Relaxed structures: Ge/Si0.5Ge0.5 on Si(001)

Each layer is strained to the substrate's lattice, and an alloy is one quasirandom cell.

A superlattice of the two layers (Ge70Si26), relaxed in r2SCAN:
96
Lattice="7.682 0 0 0 7.682 0 0 0 34.2556" pbc="T T T"
Ge 0 0 0.718
Ge 3.841 0 0.682
Ge 0 3.841 0.731
Ge 3.841 3.841 0.693
Ge 1.929 0.006 2.158
Ge 1.93 3.835 2.169
Ge 5.752 3.847 2.169
Ge 5.753 7.676 2.158
Ge 1.925 1.918 3.624
Ge 5.757 1.918 3.615
Ge 1.925 5.764 3.615
Ge 5.757 5.764 3.624
Ge 3.843 1.92 5.08
Ge 7.68 1.92 5.072
Ge 0.002 5.762 5.072
Ge 3.839 5.762 5.08
Ge 0 0 6.53
Ge 3.841 0 6.534
Ge 0 3.841 6.53
Ge 3.841 3.841 6.535
Ge 1.92 0 7.988
Ge 5.762 0 7.988
Ge 1.92 3.841 7.989
Ge 5.762 3.841 7.989
Ge 1.92 1.92 9.444
Ge 5.762 1.92 9.444
Ge 1.92 5.762 9.444
Ge 5.762 5.762 9.444
Ge 0 1.919 10.9
Ge 3.841 1.919 10.901
Ge 0 5.763 10.9
Ge 3.841 5.763 10.901
Ge 0 0 12.359
Ge 3.841 0 12.361
Ge 0 3.841 12.352
Ge 3.841 3.841 12.355
Ge 5.763 0.001 13.818
Ge 1.919 3.843 13.808
Ge 5.763 3.839 13.808
Ge 1.919 7.68 13.818
Ge 1.916 1.927 15.265
Ge 5.766 1.927 15.273
Ge 1.916 5.755 15.273
Ge 5.766 5.755 15.265
Ge 0.005 1.944 16.732
Ge 3.835 1.945 16.718
Ge 3.846 5.737 16.718
Ge 7.677 5.738 16.732
Si 3.841 3.841 18.138
Ge 0 0 18.176
Ge 3.841 0 18.153
Si 0 3.841 18.157
Si 5.754 3.82 19.495
Si 1.928 3.862 19.495
Si 5.753 0.022 19.56
Si 1.929 7.66 19.56
Ge 1.947 1.938 20.909
Si 5.735 1.939 20.899
Si 1.947 5.743 20.899
Ge 5.735 5.744 20.909
Si 3.87 1.951 22.308
Ge 7.649 1.952 22.314
Ge 0.033 5.73 22.314
Si 3.812 5.731 22.308
Ge 0 0 23.741
Ge 3.841 0 23.679
Si 0 3.841 23.738
Si 3.841 3.841 23.683
Ge 1.936 3.811 25.111
Ge 5.746 3.872 25.111
Ge 1.939 0.031 25.171
Ge 5.743 7.651 25.171
Si 1.951 1.939 26.572
Ge 5.733 1.937 26.572
Ge 1.949 5.745 26.572
Si 5.731 5.743 26.572
Ge 0.032 1.953 27.973
Si 3.814 1.952 27.97
Si 3.868 5.73 27.97
Ge 7.65 5.729 27.973
Ge 3.841 0 29.344
Ge 0 0 29.407
Si 0 3.841 29.41
Si 3.841 3.841 29.354
Si 5.745 3.812 30.735
Si 1.937 3.87 30.735
Si 5.742 0.029 30.775
Si 1.94 7.653 30.775
Ge 1.956 1.928 32.127
Si 5.726 1.929 32.136
Si 1.956 5.753 32.136
Ge 5.726 5.754 32.127
Si 3.863 1.927 33.542
Ge 7.657 1.925 33.527
Ge 0.025 5.757 33.526
Si 3.819 5.755 33.542
